Relaxed point defects in AgKSe (P4/nmm)

Each is one defect in a periodic cell, named by the atoms that it adds and removes. Nearby atoms may have rearranged, and its site needn't be the most stable one. Unless it was free, the lattice is the bulk crystal's, which may come from another functional.

One Ag vacancy (Ag19K20Se20), relaxed in r2SCAN+rVV10:
59
Lattice="4.4644 8.9288 -7.6405 4.4644 8.9288 7.6405 8.9288 -4.4644 7.6405" pbc="T T T"
Se 5.471 10.044 -6.034
K 5.578 10.053 -2.656
K 5.574 5.613 -2.613
Se 7.805 7.831 -1.699
Se 7.82 12.259 -1.699
Se 3.347 3.458 -1.607
Ag 5.581 3.354 -0.004
Ag 3.34 5.648 0.011
Ag 7.771 5.592 -0.01
Ag 12.21 5.572 -0.011
Ag 5.598 7.84 0.007
Ag 10.018 7.831 -0.007
Ag 7.813 10.045 0
Ag 10.027 12.25 0.007
Ag 7.855 14.498 -0.01
Se 5.691 1.117 1.607
Se 5.575 5.603 1.671
Se 9.992 5.583 1.653
Se 10.027 10.037 1.699
Se 5.599 10.052 1.699
Se 10.051 14.487 1.671
K 3.349 -0.99 2.407
K 3.347 3.222 2.407
K 7.821 3.34 2.597
K 12.269 3.357 2.597
K 12.245 7.806 2.613
K 12.261 12.258 2.628
K 7.804 7.81 2.656
K 7.821 12.28 2.656
K 5.583 1.108 4.985
K 10.053 1.124 5.044
K 5.587 5.548 5.027
K 10.037 5.573 5.044
K 14.529 10.029 5.013
K 14.49 14.526 5.013
K 5.707 10.044 5.234
K 9.919 10.046 5.234
Se 7.791 -1.122 5.969
Se 7.81 3.296 5.988
Se 12.28 3.401 5.988
Se 7.814 7.703 6.034
Se 12.299 7.818 5.969
Se 12.287 12.29 5.963
Ag 10.039 -1.116 7.644
Ag 5.58 7.807 7.637
Ag 10.051 7.813 7.644
Ag 14.537 7.795 7.634
Ag 12.344 10.053 7.63
Ag 14.509 12.277 7.615
Ag 7.801 1.074 7.651
Ag 10.045 3.348 7.666
Ag 7.821 5.513 7.651
Ag 12.289 5.622 7.651
Se 10.032 1.126 9.318
Se 10.058 5.571 9.318
Se 14.562 10.042 9.293
K 12.293 3.368 10.268
K 12.309 7.819 10.253
Se 12.267 3.335 13.604
